Relaxed surfaces of Zr5N2 (C2/c)

Miller indices refer to the conventional cell with roughly a = 14.5 Å, b = 5.6 Å, c = 6.3 Å, beta = 104.3°. A slab's termination, or an adsorbate's site, needn't be the most stable one. Unless it was free, the lattice is the bulk crystal's, which may come from another functional.

A (112) slab (12 N and 30 Zr atoms), relaxed in RPBE:
42
Lattice="7.8107 0 0 -2.5278 12.5358 0 0 0 22.5809" pbc="T T F"
N 1.497 4.959 8.27
Zr 3.065 6.193 8.547
N 1.534 0.783 8.594
N 5.259 5.881 8.602
Zr 7.118 1.141 8.685
Zr 0.83 8.744 8.716
Zr 5.005 3.644 8.762
Zr -1.197 11.162 8.753
Zr 1.833 2.989 8.878
Zr -0.366 5.569 9.043
Zr 5.612 8.094 9.033
Zr 3.825 0.612 9.059
Zr 3.416 10.584 9.122
N 5.482 1.859 9.996
N -0.708 9.439 10.092
Zr 1.371 0.776 11.054
Zr 7.067 3.157 11.11
Zr 5.091 5.77 11.055
Zr 2.985 8.199 11.125
Zr 0.936 10.699 11.095
N -0.419 5.407 11.243
N 3.22 10.468 11.338
Zr 6.073 0.182 11.471
Zr 3.959 2.564 11.527
Zr 1.865 5.176 11.486
Zr -0.184 7.676 11.456
Zr 5.522 10.105 11.526
N 3.509 6.437 12.489
N -0.153 1.481 12.585
Zr 1.504 2.728 13.521
Zr -0.615 5.291 13.459
Zr 5 7.781 13.547
Zr 3.168 10.306 13.538
Zr 3.496 0.351 13.703
Zr 3.998 4.713 13.828
Zr -2.204 12.231 13.819
Zr 6.022 2.198 13.896
Zr 1.972 7.131 13.865
N 3.795 2.556 13.987
Zr -0.263 9.683 14.034
N 5.353 9.994 13.979
N 1.304 10.917 14.311

A (112) slab with H added as an adsorbate (1 H, 12 N and 30 Zr atoms), relaxed in RPBE with the first 27 atoms held:
43
Lattice="7.8107 0 0 -2.5278 12.5358 0 0 0 22.5809" pbc="T T F"
N 1.497 4.959 7.02
N 1.534 0.783 7.344
Zr 3.065 6.193 7.297
Zr 7.118 1.141 7.435
N 5.259 5.881 7.352
Zr 5.005 3.644 7.512
Zr 0.83 8.744 7.466
Zr -1.197 11.162 7.503
Zr 1.833 2.989 7.628
Zr 3.825 0.612 7.809
Zr -0.366 5.569 7.793
Zr 5.612 8.094 7.783
Zr 3.416 10.584 7.872
N 5.482 1.859 8.746
N -0.708 9.439 8.842
Zr 1.371 0.776 9.804
Zr 5.091 5.77 9.805
Zr 0.936 10.699 9.845
Zr 7.067 3.157 9.86
Zr 2.985 8.199 9.875
N -0.419 5.407 9.993
N 3.22 10.468 10.088
Zr 6.073 0.182 10.221
Zr 1.865 5.176 10.236
Zr -0.184 7.676 10.206
Zr 3.959 2.564 10.277
Zr 5.522 10.105 10.276
N -0.156 1.478 11.34
N 3.512 6.435 11.254
Zr -0.674 5.325 12.22
Zr 1.497 2.724 12.286
Zr 5.002 7.771 12.345
Zr 3.16 10.303 12.286
Zr 3.482 0.347 12.442
Zr 6.011 2.19 12.637
Zr 4.028 4.706 12.599
Zr 1.964 7.098 12.618
Zr -2.214 12.229 12.572
N 3.774 2.553 12.734
N 5.344 9.981 12.713
Zr -0.262 9.671 12.772
N 1.296 10.915 13.05
H 5.488 6.007 13.401

A (112) slab with H added as an adsorbate (1 H, 12 N and 30 Zr atoms), relaxed in RPBE with the first 27 atoms held:
43
Lattice="7.8107 0 0 -2.5278 12.5358 0 0 0 22.5809" pbc="T T F"
N 1.497 4.959 7.02
N 1.534 0.783 7.344
Zr 3.065 6.193 7.297
Zr 7.118 1.141 7.435
N 5.259 5.881 7.352
Zr 5.005 3.644 7.512
Zr 0.83 8.744 7.466
Zr -1.197 11.162 7.503
Zr 1.833 2.989 7.628
Zr 3.825 0.612 7.809
Zr -0.366 5.569 7.793
Zr 5.612 8.094 7.783
Zr 3.416 10.584 7.872
N 5.482 1.859 8.746
N -0.708 9.439 8.842
Zr 1.371 0.776 9.804
Zr 5.091 5.77 9.805
Zr 0.936 10.699 9.845
Zr 7.067 3.157 9.86
Zr 2.985 8.199 9.875
N -0.419 5.407 9.993
N 3.22 10.468 10.088
Zr 6.073 0.182 10.221
Zr 1.865 5.176 10.236
Zr -0.184 7.676 10.206
Zr 3.959 2.564 10.277
Zr 5.522 10.105 10.276
N 3.507 6.434 11.213
N -0.151 1.475 11.338
Zr -0.606 5.288 12.206
Zr 1.5 2.734 12.267
Zr 4.968 7.764 12.341
Zr 3.165 10.296 12.285
Zr 3.496 0.357 12.446
Zr 6.03 2.201 12.645
Zr 3.986 4.722 12.612
Zr 1.978 7.115 12.637
Zr -2.203 12.222 12.569
N 3.805 2.57 12.724
N 5.353 9.974 12.724
Zr -0.263 9.658 12.773
N 1.295 10.916 13.021
H 3.744 6.555 13.738

A (112) slab with OH added as an adsorbate (1 H, 12 N, 1 O and 30 Zr atoms), relaxed in RPBE with the first 27 atoms held:
44
Lattice="7.8107 0 0 -2.5278 12.5358 0 0 0 22.5809" pbc="T T F"
N 1.497 4.959 7.02
N 1.534 0.783 7.344
Zr 3.065 6.193 7.297
Zr 7.118 1.141 7.435
N 5.259 5.881 7.352
Zr 5.005 3.644 7.512
Zr 0.83 8.744 7.466
Zr -1.197 11.162 7.503
Zr 1.833 2.989 7.628
Zr 3.825 0.612 7.809
Zr -0.366 5.569 7.793
Zr 5.612 8.094 7.783
Zr 3.416 10.584 7.872
N 5.482 1.859 8.746
N -0.708 9.439 8.842
Zr 1.371 0.776 9.804
Zr 5.091 5.77 9.805
Zr 0.936 10.699 9.845
Zr 7.067 3.157 9.86
Zr 2.985 8.199 9.875
N -0.419 5.407 9.993
N 3.22 10.468 10.088
Zr 6.073 0.182 10.221
Zr 1.865 5.176 10.236
Zr -0.184 7.676 10.206
Zr 3.959 2.564 10.277
Zr 5.522 10.105 10.276
N 3.506 6.441 11.241
N -0.154 1.478 11.297
Zr -0.642 5.306 12.197
Zr 1.483 2.698 12.291
Zr 5.002 7.776 12.291
Zr 3.168 10.304 12.284
Zr 3.509 0.327 12.397
Zr 3.97 4.716 12.584
Zr 1.961 7.139 12.608
Zr -2.223 12.233 12.637
Zr 5.995 2.203 12.685
N 3.788 2.541 12.716
N 5.366 10.014 12.712
Zr -0.254 9.705 12.794
N 1.327 10.923 13.099
O -0.096 1.494 13.95
H 0.007 1.594 14.908

A (112) slab with OH added as an adsorbate (1 H, 12 N, 1 O and 30 Zr atoms), relaxed in RPBE with the first 27 atoms held:
44
Lattice="7.8107 0 0 -2.5278 12.5358 0 0 0 22.5809" pbc="T T F"
N 1.497 4.959 7.02
N 1.534 0.783 7.344
Zr 3.065 6.193 7.297
Zr 7.118 1.141 7.435
N 5.259 5.881 7.352
Zr 5.005 3.644 7.512
Zr 0.83 8.744 7.466
Zr -1.197 11.162 7.503
Zr 1.833 2.989 7.628
Zr 3.825 0.612 7.809
Zr -0.366 5.569 7.793
Zr 5.612 8.094 7.783
Zr 3.416 10.584 7.872
N 5.482 1.859 8.746
N -0.708 9.439 8.842
Zr 1.371 0.776 9.804
Zr 5.091 5.77 9.805
Zr 0.936 10.699 9.845
Zr 7.067 3.157 9.86
Zr 2.985 8.199 9.875
N -0.419 5.407 9.993
N 3.22 10.468 10.088
Zr 6.073 0.182 10.221
Zr 1.865 5.176 10.236
Zr -0.184 7.676 10.206
Zr 3.959 2.564 10.277
Zr 5.522 10.105 10.276
N 3.49 6.438 11.24
N -0.16 1.478 11.339
Zr -0.626 5.277 12.189
Zr 1.488 2.739 12.26
Zr 4.972 7.777 12.272
Zr 3.191 10.321 12.26
Zr 3.45 0.368 12.414
Zr 6.008 2.193 12.645
Zr 3.985 4.725 12.577
Zr -2.219 12.242 12.585
N 3.792 2.568 12.735
Zr 1.92 7.161 12.682
N 5.395 9.989 12.716
Zr -0.238 9.581 12.861
N 1.28 10.922 12.863
O 0.748 8.154 14.247
H 1.137 8.439 15.091

A (510) slab with H added as an adsorbate (1 H, 24 N and 60 Zr atoms), relaxed in RPBE with the first 54 atoms held:
85
Lattice="6.2791 0 0 2.6854 31.2372 0 0 0 22.5898" pbc="T T F"
N 7.276 13.628 6.904
N 4.725 4.317 7.015
Zr 0.348 3.592 7.147
N 1.363 1.641 7.175
Zr 5.714 0.504 7.342
Zr 1.065 6.934 7.446
N 4.002 11.189 7.435
Zr 6.612 25.469 7.427
N 8.51 26.676 7.383
Zr 7.403 28.605 7.438
Zr 3.372 2.812 7.539
Zr 2.162 9.913 7.46
Zr 5.559 22.447 7.473
Zr 2.857 13.121 7.597
N 5.837 17.379 7.557
Zr 4.749 19.297 7.56
Zr 5.24 31.064 7.647
Zr 4.175 6.177 7.714
Zr 5.263 9.334 7.717
Zr 3.93 16.262 7.693
Zr 3.466 24.836 7.739
Zr 7.796 18.462 7.829
Zr 4.15 27.84 7.783
Zr 5.922 12.382 7.883
Zr 7.036 15.457 7.918
Zr 2.425 21.703 7.884
N 7.164 30.446 8.655
N 0.892 8.667 8.758
N 5.381 24.211 8.799
N 2.657 14.892 8.963
Zr 1.145 1.858 9.627
Zr 2.011 4.927 9.58
Zr 2.822 29.896 9.744
Zr 8.376 26.746 9.824
N 4.026 6.115 9.941
Zr 2.802 8.042 9.907
Zr 3.916 11.074 9.886
Zr 7.32 23.703 9.921
Zr 4.614 14.283 10.014
Zr 5.638 17.536 10.003
Zr 6.562 20.581 9.974
N 4.03 27.974 10.004
Zr 4.215 0.96 10.087
Zr 5.239 4.213 10.076
N 5.827 12.382 10.148
N 2.229 21.76 10.086
Zr 5.976 29.153 10.116
Zr 5.937 7.422 10.204
Zr 7.051 10.455 10.183
Zr 5.218 26.031 10.169
Zr 3.437 19.838 10.346
Zr 4.162 22.988 10.266
Zr 1.563 13.57 10.509
Zr 2.429 16.639 10.462
N 0.918 3.61 11.123
N 2.683 9.831 11.331
N 7.145 25.516 11.301
N 5.375 19.285 11.434
Zr 2.063 0.04 12.223
Zr 2.813 3.041 12.172
Zr 3.934 6.114 12.208
Zr 3.788 28.073 12.207
Zr 2.112 21.895 12.308
Zr 2.8 24.891 12.335
Zr 5.921 2.255 12.402
Zr 4.59 9.163 12.375
Zr 5.679 12.321 12.376
Zr 7.299 18.668 12.443
N 4.034 1.133 12.518
Zr 0.721 5.384 12.494
Zr 1.413 8.587 12.629
Zr 2.51 11.564 12.645
Zr 6.476 15.681 12.553
Zr 5.133 21.125 12.649
Zr 6.98 27.311 12.577
Zr 7.774 30.43 12.566
N 5.852 7.311 12.657
Zr 4.139 17.993 12.748
N 4.031 23.054 12.712
Zr 5.932 24.251 12.664
Zr 3.225 14.906 12.944
N 2.21 16.857 12.914
N 5.125 14.177 13.083
N 2.577 4.869 13.187
H 8.377 28.615 13.518

A (510) slab with H added as an adsorbate (1 H, 24 N and 60 Zr atoms), relaxed in RPBE with the first 54 atoms held:
85
Lattice="6.2791 0 0 2.6854 31.2372 0 0 0 22.5898" pbc="T T F"
N 7.276 13.628 6.904
N 4.725 4.317 7.015
Zr 0.348 3.592 7.147
N 1.363 1.641 7.175
Zr 5.714 0.504 7.342
Zr 1.065 6.934 7.446
N 4.002 11.189 7.435
Zr 6.612 25.469 7.427
N 8.51 26.676 7.383
Zr 7.403 28.605 7.438
Zr 3.372 2.812 7.539
Zr 2.162 9.913 7.46
Zr 5.559 22.447 7.473
Zr 2.857 13.121 7.597
N 5.837 17.379 7.557
Zr 4.749 19.297 7.56
Zr 5.24 31.064 7.647
Zr 4.175 6.177 7.714
Zr 5.263 9.334 7.717
Zr 3.93 16.262 7.693
Zr 3.466 24.836 7.739
Zr 7.796 18.462 7.829
Zr 4.15 27.84 7.783
Zr 5.922 12.382 7.883
Zr 7.036 15.457 7.918
Zr 2.425 21.703 7.884
N 7.164 30.446 8.655
N 0.892 8.667 8.758
N 5.381 24.211 8.799
N 2.657 14.892 8.963
Zr 1.145 1.858 9.627
Zr 2.011 4.927 9.58
Zr 2.822 29.896 9.744
Zr 8.376 26.746 9.824
N 4.026 6.115 9.941
Zr 2.802 8.042 9.907
Zr 3.916 11.074 9.886
Zr 7.32 23.703 9.921
Zr 4.614 14.283 10.014
Zr 5.638 17.536 10.003
Zr 6.562 20.581 9.974
N 4.03 27.974 10.004
Zr 4.215 0.96 10.087
Zr 5.239 4.213 10.076
N 5.827 12.382 10.148
N 2.229 21.76 10.086
Zr 5.976 29.153 10.116
Zr 5.937 7.422 10.204
Zr 7.051 10.455 10.183
Zr 5.218 26.031 10.169
Zr 3.437 19.838 10.346
Zr 4.162 22.988 10.266
Zr 1.563 13.57 10.509
Zr 2.429 16.639 10.462
N 0.916 3.604 11.128
N 2.682 9.83 11.332
N 7.154 25.524 11.288
N 5.387 19.285 11.444
Zr 2.814 3.037 12.176
Zr 3.934 6.115 12.207
Zr 3.835 28.028 12.206
Zr 2.055 0.034 12.256
Zr 2.069 21.849 12.33
Zr 5.921 2.235 12.395
Zr 4.589 9.164 12.374
Zr 5.676 12.32 12.375
Zr 2.778 24.889 12.361
N 4.015 1.115 12.533
Zr 0.719 5.379 12.491
Zr 7.307 18.708 12.476
Zr 7.788 30.434 12.529
Zr 1.411 8.587 12.628
Zr 2.51 11.566 12.646
Zr 6.477 15.676 12.55
Zr 6.98 27.282 12.621
N 5.853 7.309 12.655
Zr 4.133 18.007 12.743
Zr 5.155 21.162 12.655
N 4.001 23.045 12.693
Zr 5.906 24.28 12.655
Zr 3.234 14.914 12.942
N 2.21 16.871 12.889
N 5.131 14.176 13.092
N 2.579 4.869 13.186
H 7.022 20.572 13.478

A (510) slab with OH added as an adsorbate (1 H, 24 N, 1 O and 60 Zr atoms), relaxed in RPBE with the first 54 atoms held:
86
Lattice="6.2791 0 0 2.6854 31.2372 0 0 0 22.5898" pbc="T T F"
N 7.276 13.628 6.904
N 4.725 4.317 7.015
Zr 0.348 3.592 7.147
N 1.363 1.641 7.175
Zr 5.714 0.504 7.342
Zr 1.065 6.934 7.446
N 4.002 11.189 7.435
Zr 6.612 25.469 7.427
N 8.51 26.676 7.383
Zr 7.403 28.605 7.438
Zr 3.372 2.812 7.539
Zr 2.162 9.913 7.46
Zr 5.559 22.447 7.473
Zr 2.857 13.121 7.597
N 5.837 17.379 7.557
Zr 4.749 19.297 7.56
Zr 5.24 31.064 7.647
Zr 4.175 6.177 7.714
Zr 5.263 9.334 7.717
Zr 3.93 16.262 7.693
Zr 3.466 24.836 7.739
Zr 7.796 18.462 7.829
Zr 4.15 27.84 7.783
Zr 5.922 12.382 7.883
Zr 7.036 15.457 7.918
Zr 2.425 21.703 7.884
N 7.164 30.446 8.655
N 0.892 8.667 8.758
N 5.381 24.211 8.799
N 2.657 14.892 8.963
Zr 1.145 1.858 9.627
Zr 2.011 4.927 9.58
Zr 2.822 29.896 9.744
Zr 8.376 26.746 9.824
N 4.026 6.115 9.941
Zr 2.802 8.042 9.907
Zr 3.916 11.074 9.886
Zr 7.32 23.703 9.921
Zr 4.614 14.283 10.014
Zr 5.638 17.536 10.003
Zr 6.562 20.581 9.974
N 4.03 27.974 10.004
Zr 4.215 0.96 10.087
Zr 5.239 4.213 10.076
N 5.827 12.382 10.148
N 2.229 21.76 10.086
Zr 5.976 29.153 10.116
Zr 5.937 7.422 10.204
Zr 7.051 10.455 10.183
Zr 5.218 26.031 10.169
Zr 3.437 19.838 10.346
Zr 4.162 22.988 10.266
Zr 1.563 13.57 10.509
Zr 2.429 16.639 10.462
N 0.92 3.621 11.118
N 2.683 9.831 11.331
N 7.143 25.504 11.288
N 5.375 19.283 11.434
Zr 2.035 0.07 12.176
Zr 2.816 3.048 12.17
Zr 3.936 6.116 12.208
Zr 3.787 28.055 12.19
Zr 2.109 21.893 12.307
Zr 2.789 24.885 12.324
Zr 5.931 2.275 12.404
Zr 4.589 9.164 12.375
Zr 5.677 12.321 12.375
Zr 7.3 18.667 12.442
N 4.033 1.143 12.509
Zr 0.723 5.389 12.496
Zr 1.413 8.59 12.63
Zr 2.51 11.566 12.644
Zr 6.48 15.68 12.556
Zr 6.939 27.248 12.61
Zr 7.746 30.463 12.593
N 5.852 7.314 12.659
Zr 4.14 17.99 12.748
Zr 5.13 21.119 12.651
N 4.023 23.047 12.716
Zr 5.925 24.235 12.67
Zr 3.229 14.903 12.941
N 2.212 16.854 12.913
N 5.13 14.176 13.087
N 2.58 4.877 13.191
O 8.291 28.652 13.755
H 8.466 28.564 14.708

A (510) slab with OH added as an adsorbate (1 H, 24 N, 1 O and 60 Zr atoms), relaxed in RPBE with the first 54 atoms held:
86
Lattice="6.2791 0 0 2.6854 31.2372 0 0 0 22.5898" pbc="T T F"
N 7.276 13.628 6.904
N 4.725 4.317 7.015
Zr 0.348 3.592 7.147
N 1.363 1.641 7.175
Zr 5.714 0.504 7.342
Zr 1.065 6.934 7.446
N 4.002 11.189 7.435
Zr 6.612 25.469 7.427
N 8.51 26.676 7.383
Zr 7.403 28.605 7.438
Zr 3.372 2.812 7.539
Zr 2.162 9.913 7.46
Zr 5.559 22.447 7.473
Zr 2.857 13.121 7.597
N 5.837 17.379 7.557
Zr 4.749 19.297 7.56
Zr 5.24 31.064 7.647
Zr 4.175 6.177 7.714
Zr 5.263 9.334 7.717
Zr 3.93 16.262 7.693
Zr 3.466 24.836 7.739
Zr 7.796 18.462 7.829
Zr 4.15 27.84 7.783
Zr 5.922 12.382 7.883
Zr 7.036 15.457 7.918
Zr 2.425 21.703 7.884
N 7.164 30.446 8.655
N 0.892 8.667 8.758
N 5.381 24.211 8.799
N 2.657 14.892 8.963
Zr 1.145 1.858 9.627
Zr 2.011 4.927 9.58
Zr 2.822 29.896 9.744
Zr 8.376 26.746 9.824
N 4.026 6.115 9.941
Zr 2.802 8.042 9.907
Zr 3.916 11.074 9.886
Zr 7.32 23.703 9.921
Zr 4.614 14.283 10.014
Zr 5.638 17.536 10.003
Zr 6.562 20.581 9.974
N 4.03 27.974 10.004
Zr 4.215 0.96 10.087
Zr 5.239 4.213 10.076
N 5.827 12.382 10.148
N 2.229 21.76 10.086
Zr 5.976 29.153 10.116
Zr 5.937 7.422 10.204
Zr 7.051 10.455 10.183
Zr 5.218 26.031 10.169
Zr 3.437 19.838 10.346
Zr 4.162 22.988 10.266
Zr 1.563 13.57 10.509
Zr 2.429 16.639 10.462
N 0.916 3.604 11.127
N 2.682 9.83 11.332
N 7.164 25.528 11.29
N 5.365 19.283 11.397
Zr 2.814 3.039 12.175
Zr 3.932 6.114 12.207
Zr 3.837 28.031 12.206
Zr 2.055 0.035 12.257
Zr 2.107 21.909 12.288
Zr 2.804 24.9 12.347
Zr 5.921 2.236 12.395
Zr 4.587 9.161 12.377
Zr 5.679 12.32 12.377
N 4.014 1.118 12.534
Zr 0.718 5.378 12.492
Zr 6.478 15.665 12.521
Zr 7.248 18.678 12.481
Zr 7.79 30.437 12.529
Zr 1.411 8.587 12.629
Zr 2.512 11.566 12.643
Zr 6.989 27.288 12.619
N 5.852 7.308 12.656
Zr 5.122 21.146 12.693
N 4.044 23.052 12.697
Zr 5.945 24.267 12.666
Zr 4.086 18.007 12.806
Zr 3.238 14.91 12.941
N 2.196 16.869 12.883
N 5.131 14.171 13.093
N 2.577 4.869 13.187
O 5.491 19.358 14.025
H 5.615 19.385 14.986

A (510) slab (24 N and 60 Zr atoms), relaxed in RPBE with the first 54 atoms held:
84
Lattice="6.2791 0 0 2.6854 31.2372 0 0 0 22.5898" pbc="T T F"
N 7.276 13.628 6.904
N 4.725 4.317 7.015
Zr 0.348 3.592 7.147
N 1.363 1.641 7.175
Zr 5.714 0.504 7.342
Zr 1.065 6.934 7.446
N 4.002 11.189 7.435
Zr 6.612 25.469 7.427
N 8.51 26.676 7.383
Zr 7.403 28.605 7.438
Zr 3.372 2.812 7.539
Zr 2.162 9.913 7.46
Zr 5.559 22.447 7.473
Zr 2.857 13.121 7.597
N 5.837 17.379 7.557
Zr 4.749 19.297 7.56
Zr 5.24 31.064 7.647
Zr 4.175 6.177 7.714
Zr 5.263 9.334 7.717
Zr 3.93 16.262 7.693
Zr 3.466 24.836 7.739
Zr 7.796 18.462 7.829
Zr 4.15 27.84 7.783
Zr 5.922 12.382 7.883
Zr 7.036 15.457 7.918
Zr 2.425 21.703 7.884
N 7.164 30.446 8.655
N 0.892 8.667 8.758
N 5.381 24.211 8.799
N 2.657 14.892 8.963
Zr 1.145 1.858 9.627
Zr 2.011 4.927 9.58
Zr 2.822 29.896 9.744
Zr 8.376 26.746 9.824
N 4.026 6.115 9.941
Zr 2.802 8.042 9.907
Zr 3.916 11.074 9.886
Zr 7.32 23.703 9.921
Zr 4.614 14.283 10.014
Zr 5.638 17.536 10.003
Zr 6.562 20.581 9.974
N 4.03 27.974 10.004
Zr 4.215 0.96 10.087
Zr 5.239 4.213 10.076
N 5.827 12.382 10.148
N 2.229 21.76 10.086
Zr 5.976 29.153 10.116
Zr 5.937 7.422 10.204
Zr 7.051 10.455 10.183
Zr 5.218 26.031 10.169
Zr 3.437 19.838 10.346
Zr 4.162 22.988 10.266
Zr 1.563 13.57 10.509
Zr 2.429 16.639 10.462
N 0.917 3.604 11.127
N 2.682 9.83 11.331
N 7.156 25.526 11.29
N 5.374 19.287 11.435
Zr 2.813 3.039 12.176
Zr 3.934 6.113 12.207
Zr 3.834 28.034 12.205
Zr 2.057 0.033 12.259
Zr 2.11 21.895 12.307
Zr 5.92 2.237 12.394
Zr 4.589 9.162 12.375
Zr 5.677 12.321 12.374
Zr 7.299 18.67 12.442
Zr 2.791 24.899 12.352
N 4.016 1.114 12.533
Zr 0.719 5.379 12.491
Zr 7.79 30.433 12.53
Zr 1.412 8.586 12.629
Zr 2.509 11.564 12.645
Zr 6.481 15.684 12.554
Zr 5.135 21.13 12.65
Zr 6.981 27.284 12.621
N 5.853 7.308 12.656
Zr 4.139 17.993 12.748
N 4.028 23.06 12.706
Zr 5.924 24.266 12.664
Zr 3.228 14.904 12.94
N 2.212 16.857 12.914
N 5.13 14.179 13.079
N 2.577 4.87 13.189

A (11-1) slab (8 N and 20 Zr atoms), relaxed in RPBE:
28
Lattice="7.8107 0 0 3.4307 7.6606 0 0 0 22.7425" pbc="T T F"
Zr 7.962 3.482 7.717
Zr 5.406 1.54 7.967
Zr 2.315 1.141 8.513
Zr 3.259 6.845 8.725
N 5.458 6.571 8.814
N 3.861 2.743 8.879
Zr 7.754 6.452 9.202
Zr 5.414 4.363 9.305
N 5.946 0.338 9.675
N 7.677 4.186 9.697
Zr 2.226 3.981 9.873
Zr 7.503 1.951 10.242
Zr 4.383 1.615 10.88
Zr 5.306 7.05 11.123
Zr 9.907 6.932 11.62
Zr 7.4 4.706 11.862
Zr 4.28 4.37 12.501
Zr 1.746 2.34 12.869
N 4.106 2.135 13.045
N 5.837 5.983 13.068
Zr 6.369 1.958 13.438
Zr 7.46 7.53 13.541
N 7.922 3.578 13.863
N 9.755 7.411 13.928
Zr 4.144 7.137 14.018
Zr 9.468 5.181 14.229
Zr 6.377 4.782 14.776
Zr 3.821 2.839 15.025

A (11-1) slab with H added as an adsorbate (1 H, 8 N and 20 Zr atoms), relaxed in RPBE with the first 15 atoms held:
29
Lattice="7.8107 0 0 3.4307 7.6606 0 0 0 22.7425" pbc="T T F"
Zr 7.962 3.482 6.467
Zr 5.406 1.54 6.717
Zr 2.315 1.141 7.263
Zr 3.259 6.845 7.475
N 3.861 2.743 7.629
N 5.458 6.571 7.564
Zr 7.754 6.452 7.952
Zr 5.414 4.363 8.055
N 5.946 0.338 8.425
N 7.677 4.186 8.447
Zr 2.226 3.981 8.623
Zr 7.503 1.951 8.992
Zr 4.383 1.615 9.63
Zr 5.306 7.05 9.873
Zr 9.907 6.932 10.37
Zr 7.403 4.724 10.606
Zr 4.301 4.359 11.257
Zr 1.743 2.356 11.6
N 4.08 2.112 11.776
N 5.841 5.999 11.827
Zr 6.353 1.983 12.194
Zr 7.476 7.53 12.346
N 7.929 3.599 12.626
N 9.786 7.432 12.662
Zr 4.142 7.152 12.766
Zr 9.469 5.183 12.992
Zr 6.331 4.761 13.522
Zr 3.757 2.773 13.771
H 7.803 6.12 13.948

A (11-1) slab with H added as an adsorbate (1 H, 8 N and 20 Zr atoms), relaxed in RPBE with the first 15 atoms held:
29
Lattice="7.8107 0 0 3.4307 7.6606 0 0 0 22.7425" pbc="T T F"
Zr 7.962 3.482 6.467
Zr 5.406 1.54 6.717
Zr 2.315 1.141 7.263
Zr 3.259 6.845 7.475
N 3.861 2.743 7.629
N 5.458 6.571 7.564
Zr 7.754 6.452 7.952
Zr 5.414 4.363 8.055
N 5.946 0.338 8.425
N 7.677 4.186 8.447
Zr 2.226 3.981 8.623
Zr 7.503 1.951 8.992
Zr 4.383 1.615 9.63
Zr 5.306 7.05 9.873
Zr 9.907 6.932 10.37
Zr 7.391 4.693 10.614
Zr 4.268 4.381 11.252
Zr 1.765 2.33 11.63
N 4.108 2.133 11.836
N 5.854 5.963 11.83
Zr 6.376 1.949 12.168
Zr 7.457 7.517 12.266
N 7.935 3.567 12.594
Zr 4.149 7.131 12.746
N 9.76 7.415 12.679
Zr 9.455 5.185 12.975
Zr 6.372 4.737 13.565
Zr 3.95 2.928 13.826
H 5.115 4.082 15.094

A (11-1) slab with OH added as an adsorbate (1 H, 8 N, 1 O and 20 Zr atoms), relaxed in RPBE with the first 15 atoms held:
30
Lattice="7.8107 0 0 3.4307 7.6606 0 0 0 22.7425" pbc="T T F"
Zr 7.962 3.482 6.467
Zr 5.406 1.54 6.717
Zr 2.315 1.141 7.263
Zr 3.259 6.845 7.475
N 3.861 2.743 7.629
N 5.458 6.571 7.564
Zr 7.754 6.452 7.952
Zr 5.414 4.363 8.055
N 5.946 0.338 8.425
N 7.677 4.186 8.447
Zr 2.226 3.981 8.623
Zr 7.503 1.951 8.992
Zr 4.383 1.615 9.63
Zr 5.306 7.05 9.873
Zr 9.907 6.932 10.37
Zr 7.391 4.695 10.614
Zr 4.275 4.368 11.27
Zr 1.759 2.33 11.625
N 4.109 2.134 11.835
N 5.86 5.965 11.83
Zr 6.373 1.948 12.159
Zr 7.46 7.516 12.267
N 7.939 3.566 12.589
Zr 4.158 7.146 12.745
N 9.767 7.414 12.675
Zr 9.469 5.184 12.972
Zr 6.392 4.737 13.572
Zr 3.955 2.902 13.854
O 5.232 3.966 15.312
H 4.828 4.574 15.956
